Relaxed surfaces of Ag3Pt2 (R-3m)

Miller indices refer to the conventional cell with roughly a = 2.8 Å, c = 35.8 Å. A slab's termination, or an adsorbate's site, needn't be the most stable one. Unless it was free, the lattice is the bulk crystal's, which may come from another functional.

A (0001) slab (Ag3Pt2), relaxed in RPBE:
5
Lattice="2.8567 0 0 -1.4283 2.4739 0 0 0 24.0383" pbc="T T F"
Ag 0 0 7.204
Pt 1.428 0.825 9.617
Ag 0 1.649 12.019
Pt 0 0 14.421
Ag 1.428 0.825 16.834

A (0001) slab with O added as an adsorbate (Ag12OPt8), relaxed in RPBE with the first 12 atoms held:
21
Lattice="5.7133 0 0 -2.8567 4.9479 0 0 0 24.0383" pbc="T T F"
Ag 0 0 5.954
Ag 2.857 0 5.954
Ag -1.428 2.474 5.954
Ag 1.428 2.474 5.954
Pt 1.428 0.825 8.367
Pt 4.285 0.825 8.367
Pt 0 3.299 8.367
Pt 2.857 3.299 8.367
Ag 0 1.649 10.769
Ag 2.857 1.649 10.769
Ag -1.428 4.123 10.769
Ag 1.428 4.123 10.769
Pt -1.429 2.488 13.154
Pt -2.844 4.94 13.154
Pt -0.013 4.94 13.154
Pt 1.428 2.474 13.263
Ag 4.284 0.824 15.493
Ag 1.428 0.853 15.637
Ag 0.025 3.284 15.637
Ag 2.831 3.284 15.637
O -1.428 4.123 16.986

A (0001) slab with O added as an adsorbate (Ag12OPt8), relaxed in RPBE with the first 12 atoms held:
21
Lattice="5.7133 0 0 -2.8567 4.9479 0 0 0 24.0383" pbc="T T F"
Ag 0 0 5.954
Ag 2.857 0 5.954
Ag -1.428 2.474 5.954
Ag 1.428 2.474 5.954
Pt 1.428 0.825 8.367
Pt 4.285 0.825 8.367
Pt 0 3.299 8.367
Pt 2.857 3.299 8.367
Ag 0 1.649 10.769
Ag 2.857 1.649 10.769
Ag -1.428 4.123 10.769
Ag 1.428 4.123 10.769
Pt 0 0 13.144
Pt 2.857 0.011 13.189
Pt 1.438 2.469 13.189
Pt 4.276 2.469 13.189
Ag 1.446 0.835 15.63
Ag 4.268 0.835 15.63
Ag 0 3.299 15.559
Ag 2.857 3.279 15.63
O 0 0 17.016

A (0001) slab with O2H added as an adsorbate (Ag12HO2Pt8), relaxed in RPBE with the first 12 atoms held:
23
Lattice="5.7133 0 0 -2.8567 4.9479 0 0 0 24.0383" pbc="T T F"
Ag 0 0 5.954
Ag 2.857 0 5.954
Ag -1.428 2.474 5.954
Ag 1.428 2.474 5.954
Pt 1.428 0.825 8.367
Pt 4.285 0.825 8.367
Pt 0 3.299 8.367
Pt 2.857 3.299 8.367
Ag 0 1.649 10.769
Ag 2.857 1.649 10.769
Ag -1.428 4.123 10.769
Ag 1.428 4.123 10.769
Pt 0 0.003 13.16
Pt 2.857 0.01 13.209
Pt -1.42 2.468 13.169
Pt 1.42 2.468 13.17
Ag 2.856 3.272 15.497
Ag 1.439 0.801 15.617
Ag 4.281 0.805 15.615
Ag -0.002 3.316 15.581
O 0.008 0.946 17.478
O 0.115 2.358 17.96
H -0.698 2.425 18.499
